Relaxed structures from a DFT study of these cases:
- a 2-atom W cluster on Si(100)-(2×1), with one OH and one H on each dimer, and every OH on the same side of the row
- a single W adatom on Si(100)-(2×1), with one OH and one H on each dimer, and every OH on the same side of the row
- a 3-atom W cluster on Si(100)-(2×1), with one OH and one H on each dimer, and every OH on the same side of the row

They can include metastable forms and reference structures, such as a clean host or a free molecule. Learned potentials proposed many of the starting structures, and made any amorphous part.

A slab (H24O4Si56W3, net moment 2 μB), relaxed in PBEsol with the first 32 atoms held:
87
Lattice="10.8715 0 0 0 10.8715 0 0 0 29.5" pbc="T T F"
H 0.806 0.806 2.006
H 6.239 0.804 2
H 1.912 1.912 2.006
H 7.35 1.914 2
H 3.524 3.524 2.006
H 8.957 3.522 2
H 4.63 4.63 2.006
H 10.068 4.632 2
H 0.804 6.239 2
H 6.242 6.242 2.006
H 7.348 7.348 2.006
H 1.914 7.35 2
H 3.522 8.957 2
H 8.959 8.959 2.006
H 4.632 10.068 2
H 10.066 10.066 2.006
Si 0 0 2.928
Si 5.436 0 2.928
Si 2.718 2.718 2.928
Si 8.154 2.718 2.928
Si 0 5.436 2.928
Si 5.436 5.436 2.928
Si 2.718 8.154 2.928
Si 8.154 8.154 2.928
Si 4.077 1.359 4.287
Si 9.513 1.359 4.287
Si 1.359 4.077 4.287
Si 6.795 4.077 4.287
Si 4.077 6.795 4.287
Si 9.513 6.795 4.287
Si 1.359 9.513 4.287
Si 6.795 9.513 4.287
Si 8.132 0.015 5.643
Si 5.445 2.702 5.643
Si 10.848 2.744 5.632
Si 8.168 5.433 5.645
Si 2.699 5.455 5.636
Si 0.014 8.124 5.637
Si 5.426 8.173 5.648
Si 2.75 10.849 5.634
Si 1.371 1.369 6.896
Si 4.068 4.083 6.936
Si 9.498 9.485 6.926
Si 6.803 6.808 6.962
Si 6.785 1.358 7.056
Si 9.507 4.083 7.051
Si 1.362 6.789 7.056
Si 4.09 9.515 7.066
Si 0.044 10.831 8.174
Si 2.7 2.72 8.257
Si 5.452 5.419 8.257
Si 8.133 8.188 8.327
Si 8.144 2.727 8.425
Si 0.016 5.414 8.448
Si 2.737 8.134 8.431
Si 5.435 0.013 8.468
Si 9.589 1.265 9.579
Si 4.016 1.446 9.716
Si 6.747 4.128 9.732
Si 4.116 6.7 9.704
Si 9.485 6.846 9.719
Si 1.34 9.574 9.668
Si 1.39 3.986 9.768
Si 6.806 9.475 9.797
Si 8.713 10.366 10.85
Si 2.23 0.492 10.9
Si 0.456 2.114 10.884
Si 4.927 3.237 10.936
Si 3.196 4.926 10.946
Si 10.444 8.707 10.943
Si 7.609 5.944 10.962
Si 5.88 7.637 10.955
H 2.555 0.121 12.324
H 5.282 2.854 12.349
W 9.602 6.725 12.295
O 10.6 2.248 12.417
O 8.624 0.107 12.493
O 2.684 5.359 12.479
H 9.26 0.863 12.626
O 5.608 7.871 12.575
H 3.241 6.021 12.926
H 0.284 2.585 13.141
W 7.438 7.348 13.206
W 9.189 8.932 13.183
H 8.645 6.003 13.775
H 10.38 7.662 13.775
H 7.596 8.963 14.204

A slab (H24O4Si56W3, net moment 2 μB), relaxed in rev-vdW-DF2 with the first 32 atoms held:
87
Lattice="10.8715 0 0 0 10.8715 0 0 0 29.5" pbc="T T F"
H 0.806 0.806 2.006
H 6.239 0.804 2
H 1.912 1.912 2.006
H 7.35 1.914 2
H 3.524 3.524 2.006
H 8.957 3.522 2
H 4.63 4.63 2.006
H 10.068 4.632 2
H 0.804 6.239 2
H 6.242 6.242 2.006
H 7.348 7.348 2.006
H 1.914 7.35 2
H 3.522 8.957 2
H 8.959 8.959 2.006
H 4.632 10.068 2
H 10.066 10.066 2.006
Si 0 0 2.928
Si 5.436 0 2.928
Si 2.718 2.718 2.928
Si 8.154 2.718 2.928
Si 0 5.436 2.928
Si 5.436 5.436 2.928
Si 2.718 8.154 2.928
Si 8.154 8.154 2.928
Si 4.077 1.359 4.287
Si 9.513 1.359 4.287
Si 1.359 4.077 4.287
Si 6.795 4.077 4.287
Si 4.077 6.795 4.287
Si 9.513 6.795 4.287
Si 1.359 9.513 4.287
Si 6.795 9.513 4.287
Si 10.849 2.742 5.648
Si 2.697 5.457 5.649
Si 8.133 0.015 5.658
Si 5.449 2.701 5.654
Si 8.167 5.432 5.658
Si 0.01 8.133 5.653
Si 5.424 8.175 5.662
Si 2.744 10.851 5.651
Si 1.364 1.366 6.932
Si 4.07 4.084 6.951
Si 6.799 6.806 6.983
Si 9.502 9.499 6.962
Si 6.787 1.357 7.084
Si 9.507 4.083 7.077
Si 1.361 6.8 7.079
Si 4.085 9.518 7.094
Si 0.031 10.849 8.245
Si 2.71 2.719 8.28
Si 5.44 5.423 8.288
Si 8.13 8.188 8.352
Si 5.431 0.015 8.509
Si 8.148 2.723 8.468
Si 0.011 5.428 8.477
Si 2.725 8.147 8.479
Si 9.593 1.295 9.684
Si 1.327 9.58 9.747
Si 4.007 1.444 9.771
Si 1.407 4.004 9.782
Si 6.736 4.122 9.766
Si 4.114 6.714 9.755
Si 9.479 6.852 9.768
Si 6.809 9.472 9.842
Si 8.707 10.369 10.917
Si 2.224 0.503 10.989
Si 0.471 2.182 10.971
Si 4.929 3.232 11.004
Si 3.193 4.938 11.002
Si 7.607 5.922 11.01
Si 5.885 7.634 11.013
Si 10.436 8.698 11.042
H 2.575 0.127 12.402
H 5.3 2.847 12.411
W 9.607 6.667 12.38
O 10.67 2.464 12.503
O 2.635 5.358 12.532
O 8.527 0.02 12.589
O 5.624 7.847 12.64
H 9.044 0.826 12.813
H 3.174 6.007 13.019
H 0.339 2.968 13.136
W 7.437 7.268 13.317
W 9.197 8.856 13.327
H 8.64 5.89 13.848
H 10.405 7.591 13.896
H 7.605 8.853 14.374
